Relaxed structures: amorphous Fe38Co36B14Nb12

A learned potential made each cell by melting and quenching, and DFT then relaxed it at 0 K.

A cell of the glass, with its volume free (14 B, 36 Co, 38 Fe and 12 Nb atoms), relaxed in r2SCAN:
100
Lattice="10.4074 0 0 0 10.4074 0 0 0 10.4074" pbc="T T T"
Fe 10.075 6.092 0.172
B 5.153 0.263 0.389
Fe 9.911 0.478 0.421
Fe 3.647 9.272 0.455
Co 7.038 6.546 0.716
B 4.808 3.177 0.94
Fe 3.417 1.376 1.043
Nb 8.886 8.525 1.209
Co 1.274 9.527 1.218
Co 8.721 2.351 1.283
Co 2.566 3.487 1.277
Fe 6.198 9.119 1.402
Co 6.142 1.565 1.631
Fe 4.69 5.139 1.828
Fe 2.427 5.82 1.772
Fe 4.464 7.519 1.848
Co 1.038 1.606 1.925
Nb 7.024 4.205 1.93
Nb 10.403 4.269 1.864
Co 0.641 7.347 1.878
Co 8.73 6.099 2.414
Fe 8.246 0.398 2.471
Co 4.32 10.366 2.634
B 2.323 0.043 2.706
Co 2.537 8.294 2.937
Co 6.316 6.64 3.011
Nb 4.637 2.822 3.308
Co 1.998 4.126 3.531
Co 7.455 2.465 3.606
B 8.6 4.296 3.621
B 1.491 6.279 3.631
Nb 0.204 9.865 3.578
Co 6.308 0.355 3.825
Nb 9.884 2.294 3.903
Co 10.072 7.388 3.931
Nb 7.767 8.57 3.916
Fe 2.233 1.749 4.033
Fe 4.993 8.606 3.988
Nb 3.891 6.027 4.107
Co 10.298 5.086 4.332
Co 8.018 6.09 4.678
Fe 6.335 4.35 4.862
Fe 2.915 9.943 4.875
Co 4.437 1.194 5.135
Fe 1.616 7.86 5.137
Fe 8.487 0.293 5.225
Co 3.398 3.586 5.448
Co 6.015 7.026 5.403
Fe 6.851 1.881 5.728
Fe 0.841 3.425 5.685
Co 8.582 3.959 5.693
Fe 1.934 5.686 5.758
Fe 0.617 0.858 5.884
Co 10.097 8.876 5.988
Fe 5.801 9.69 6.041
B 5.152 2.989 6.161
Fe 9.768 6.318 6.272
Fe 3.75 7.859 6.28
Fe 4.757 5.231 6.466
Co 2.662 1.669 6.809
Co 9.234 2.06 6.849
Nb 7.892 8.366 6.819
B 3.877 10.144 6.971
B 9.42 0.013 7.141
Co 7.422 5.73 7.052
Fe 1.849 9.573 7.077
Co 5.172 1.287 7.389
B 0.89 2.559 7.501
Fe 2.111 4.268 7.63
Co 5.63 7.358 7.734
Co 7.454 0.464 7.777
Nb 6.956 3.381 7.871
Nb 1.009 7.15 7.993
Fe 4.333 3.478 8.061
Nb 9.865 4.367 8.052
Co 3.402 6.15 8.199
B 5.398 5.391 8.427
Fe 0.507 0.902 8.472
Co 3.486 8.511 8.529
Fe 8.823 6.821 8.789
Fe 9.337 9.379 8.945
Fe 5.471 9.723 8.853
Fe 3.333 0.551 8.956
B 6.883 6.06 9.101
Co 8.703 1.957 9.211
Fe 2.395 2.651 9.332
Fe 1.429 9.458 9.405
Co 7.202 8.38 9.486
Co 5.299 1.963 9.729
Co 1.489 4.959 9.851
Fe 3.731 4.765 10.026
Fe 5.02 7.13 9.974
Co 5.971 4.389 10.058
Fe 8.404 4.453 10.143
B 0.219 8.027 10.145
Co 0.274 2.804 10.226
Fe 7.392 0.352 10.321
B 1.578 0.955 10.364
B 7.13 2.675 10.365
Fe 2.322 7.261 10.36

A cell of the glass, with its volume free (14 B, 36 Co, 38 Fe and 12 Nb atoms), relaxed in r2SCAN:
100
Lattice="10.4383 0 0 0 10.4383 0 0 0 10.4383" pbc="T T T"
Fe 4.588 0.154 0.229
Fe 7.403 0.778 0.167
B 7.529 4.704 0.229
Co 6.571 6.474 0.298
Co 2.112 7.797 0.322
Fe 3.638 3.645 0.366
Fe 1.444 0.177 0.457
B 10.203 9.285 0.835
Co 10.14 7.284 0.874
Co 6.193 8.895 0.931
Co 1.401 2.623 1.069
B 7.923 7.522 1.124
Co 5.349 2.27 1.232
B 3.205 1.52 1.264
Nb 1.497 5.256 1.4
Nb 4.27 6.403 1.426
Fe 7.73 2.892 1.484
Co 6.024 4.545 1.738
Fe 3.426 9.161 1.748
Nb 9.544 0.721 2.002
Nb 8.725 5.54 2.016
Co 9.927 3.362 2.193
Co 6.834 0.657 2.324
B 2.305 7.377 2.459
Fe 0.932 9.035 2.54
Fe 8.818 8.559 2.612
Co 4.371 0.77 2.819
Co 6.641 6.931 2.781
Nb 3.599 3.353 2.913
Co 1.908 1.286 2.976
Fe 5.811 9.12 3.213
Co 0.356 6.781 3.298
Co 6.053 2.576 3.586
B 0.096 2.126 3.65
Co 1.3 3.772 3.744
Co 2.628 5.828 3.734
Co 4.101 7.666 3.7
Fe 4.973 5.35 3.794
Fe 7.301 4.481 3.875
Co 8.521 2.058 4.043
Co 2.917 9.834 3.971
B 5.837 0.607 4.128
B 7.461 8.205 4.243
Co 8.587 6.437 4.35
Fe 7.868 10.235 4.254
Fe 0.326 0.13 4.411
Fe 9.637 4.268 4.607
Fe 1.705 8.132 4.861
B 2.194 2.467 5.014
Fe 4.259 1.857 5.192
Nb 9.57 8.467 5.294
Co 0.905 5.846 5.417
Fe 4.797 9.619 5.359
Fe 3.322 4.297 5.508
Nb 6.178 6.814 5.538
Fe 5.708 4.064 5.615
Co 0.14 2.246 5.683
Co 6.64 1.236 5.798
B 1.239 3.91 5.808
B 7.997 5.069 5.81
Co 2.295 0.556 5.938
Fe 3.423 6.897 5.863
Co 9.116 0.473 6.177
Fe 8.226 2.921 6.304
Fe 6.99 9.21 6.457
B 2.959 9.117 6.565
Co 8.475 6.81 6.825
Co 0.921 9.337 6.947
Co 2.112 2.633 7.136
Fe 0.295 7.099 7.331
Fe 2.139 5.205 7.438
Co 4.697 8.393 7.404
Fe 6.097 2.856 7.495
Nb 10.027 4.296 7.5
Fe 4.729 5.614 7.54
Nb 4.572 0.593 7.606
Co 7.113 5.011 7.568
Fe 8.9 8.945 7.943
Nb 7.916 0.92 8.2
Nb 0.453 1.049 8.207
Fe 3.913 3.457 8.248
Fe 2.541 7.536 8.172
Co 6.562 7.373 8.378
Fe 2.604 9.82 8.744
Co 6.249 9.65 9.011
Fe 7.98 3.428 9.097
Fe 0.392 8.703 9.326
Fe 1.525 3.652 9.362
Fe 0.862 6.106 9.441
B 5.08 6.392 9.434
Nb 8.723 6.462 9.35
Co 5.637 1.96 9.476
Fe 2.918 1.625 9.572
Co 3.212 5.63 9.597
Fe 5.704 4.425 9.67
Fe 4.382 8.25 9.846
B 9.695 0.053 10.017
Co 9.678 2.064 10.228
Co 8.365 8.999 10.329
Fe 9.809 4.342 10.41

A cell of the glass, with its volume free (14 B, 36 Co, 38 Fe and 12 Nb atoms), relaxed in r2SCAN:
100
Lattice="10.4305 0 0 0 10.4305 0 0 0 10.4305" pbc="T T T"
Fe 1.801 4.606 0.029
Co 7.217 9.631 0.483
Co 0.763 0.095 0.626
Fe 3.447 6.412 0.615
Co 0.473 6.66 0.651
Fe 4.862 8.396 0.683
Co 9.371 8.532 0.734
Fe 6.001 6.131 0.844
Fe 8.503 6.219 0.797
Fe 2.161 8.552 0.791
Co 9.741 2.46 1.2
Co 1.815 2.121 1.277
Co 4.415 2.047 1.435
Co 7.246 1.957 1.364
Fe 3.139 4.084 1.942
Fe 0.375 4.525 2.03
Fe 5.926 3.852 2.098
Fe 2.968 10.32 2.142
Co 8.381 4.294 2.18
B 5.944 7.697 2.333
Nb 5.822 10.206 2.256
Nb 9.076 0.248 2.502
Co 0.457 8.864 2.612
B 1.007 0.573 2.747
Co 7.961 8.388 2.673
Nb 1.877 6.616 2.779
Co 9.651 6.728 2.847
Co 7.134 6.077 3.041
Co 3.951 8.236 2.993
Co 0.167 2.558 3.405
Nb 4.613 5.894 3.426
Co 5.507 1.866 3.524
B 4.358 3.584 3.659
Nb 2.719 1.878 3.771
Nb 7.899 2.366 3.753
Fe 2.052 4.496 4.048
Co 6.206 8.232 4.278
Fe 4.417 10.162 4.407
Fe 6.304 4.161 4.552
Nb 2.051 9.169 4.587
Fe 7.226 10.384 4.579
Nb 9.585 4.71 4.662
Fe 9.435 8.838 4.679
Fe 0.231 0.601 4.807
Co 8.236 6.918 4.84
Co 0.536 7.008 4.976
B 4.449 8.103 5.19
Fe 3.016 6.672 5.483
Co 1.038 2.961 5.589
Fe 4.753 1.664 5.7
Co 5.739 6.19 5.709
Fe 9.196 2.122 5.831
B 7.8 3.556 5.912
Nb 3.852 4.133 5.913
Fe 2.448 1.047 6.236
Co 5.736 9.811 6.32
Co 8.675 10.252 6.431
Fe 1.236 5.209 6.469
Co 7.889 5.424 6.544
Fe 6.846 1.772 6.64
B 6.225 4.174 6.621
Fe 3.402 9.337 6.76
Nb 7.248 7.956 6.949
Fe 0.53 9.532 6.907
Fe 9.697 7.34 6.98
Co 0.376 1.395 7.265
Fe 4.625 7.406 7.318
B 3.697 2.239 7.411
Co 9.828 3.924 7.374
Fe 1.838 7.57 7.376
Fe 1.997 3.092 7.79
B 7.062 10.425 7.793
Co 4.487 0.609 8.069
Co 7.631 3.511 8.146
Fe 8.68 1.401 8.237
Co 5.143 3.285 8.171
Fe 6.024 5.58 8.329
Nb 3.198 5.522 8.437
Co 2.093 0.215 8.665
B 0.794 4.283 8.709
Co 8.389 5.778 8.692
Co 0.367 6.144 8.699
Fe 8.629 9.333 8.761
B 0.01 0.2 8.926
Fe 5.666 9.185 8.859
Co 3.335 8.331 9.156
Fe 0.551 8.618 9.263
B 9.298 7.407 9.394
B 4.972 7.026 9.47
Nb 6.274 1.383 9.642
Fe 0.508 2.263 9.571
Co 3.258 2.349 9.704
B 1.906 6.991 9.657
Fe 7.146 7.577 9.759
B 8.355 2.551 10.035
Fe 9.592 4.32 10.101
Co 7.034 4.13 10.335
Co 3.862 0.082 10.401
Fe 8.966 0.6 10.402
Fe 4.593 4.192 10.35

A cell of the glass, with its volume free (14 B, 36 Co, 38 Fe and 12 Nb atoms), relaxed in r2SCAN:
100
Lattice="10.4337 0 0 0 10.4337 0 0 0 10.4337" pbc="T T T"
Co 6.081 9.981 0.21
Nb 10.214 9.705 0.327
Co 2.515 3.093 0.558
Nb 0.056 3.602 0.58
Co 8.323 1.46 0.738
Co 2.129 9.651 0.879
Co 4.732 3.652 1.031
Fe 3.262 7.495 0.97
Fe 3.852 1.06 1.073
B 1.497 1.391 1.106
Fe 8.425 5.277 1.18
Fe 0.155 6.886 1.24
B 4.825 6.013 1.355
Fe 6.913 3.372 1.666
Co 5.864 7.92 1.74
Fe 7.776 9.673 1.819
Nb 2.571 5.282 1.953
B 6.555 5.98 1.994
Fe 10.161 0.972 2.197
Co 4.047 9.345 2.193
Fe 5.954 1.053 2.298
Co 8.346 7.185 2.509
Fe 1.32 2.924 2.7
Co 8.972 2.983 2.676
Co 2.139 0.539 2.812
Co 1.635 8.259 2.797
Fe 9.796 9.137 2.856
Fe 10.213 4.986 3.028
Co 4.102 2.577 3.059
Co 5.122 4.888 3.145
B 10.217 7.166 3.328
Co 7.635 4.883 3.395
B 4.055 0.509 3.458
Co 3.962 7.063 3.609
Co 5.774 9.464 3.739
Co 6.452 6.906 3.935
Co 6.545 2.911 3.977
B 0.808 10.205 4.045
Nb 7.964 0.817 4.131
Co 2.7 4.374 4.152
Co 10.364 1.663 4.396
Co 7.959 8.704 4.477
B 0.709 3.723 4.654
Nb 1.437 6.395 4.702
Nb 2.422 1.849 4.879
Nb 2.885 9.287 4.902
Fe 8.811 3.42 4.961
Co 0.117 8.482 4.958
Fe 5.173 1.093 5.077
Nb 8.842 6.271 5.078
B 5.322 6.127 5.299
Nb 4.665 3.812 5.518
Fe 5.082 8.246 5.707
Co 6.878 4.85 5.856
B 10.288 4.59 5.984
Co 3.494 6.27 6.001
Fe 0.54 0.093 6.1
Fe 6.902 9.986 6.184
Co 6.846 2.296 6.326
Fe 1.932 4.288 6.427
Co 6.974 7.267 6.374
Fe 0.274 2.639 6.6
Fe 8.814 1.086 6.932
Fe 0.088 6.389 6.864
Co 1.333 8.243 7.012
Co 4.525 10.36 6.979
Nb 8.952 8.624 7.105
Fe 2.887 1.92 7.169
B 4.898 2.115 7.163
Fe 8.537 3.644 7.312
Fe 5.214 6.101 7.711
Co 3.801 8.132 7.693
Fe 2.41 10.124 7.676
Co 3.823 4.116 7.806
B 1.038 1.293 7.895
Fe 2.231 6.14 7.959
Fe 6.18 0.849 8.213
Fe 6.254 8.678 8.217
Fe 6.135 3.651 8.263
Nb 7.92 5.983 8.321
Fe 10.386 4.661 8.391
Co 0.079 10.02 8.426
B 7.782 2.075 8.689
Co 1.734 3.272 8.789
Fe 10.246 7.406 9.002
Fe 9.862 1.981 9.058
Fe 4.12 2.235 9.28
Fe 8.114 10.339 9.267
B 3.349 7.057 9.405
Fe 1.832 8.413 9.413
Co 1.999 0.958 9.642
Fe 4.02 9.645 9.626
Co 8.213 3.745 9.774
Fe 3.829 5.11 9.895
Fe 5.308 7.35 9.929
Co 1.493 5.749 10.098
B 9.693 5.727 10.069
Co 6.249 2.022 10.255
Fe 6.293 5.177 10.376
Nb 7.956 7.747 10.392
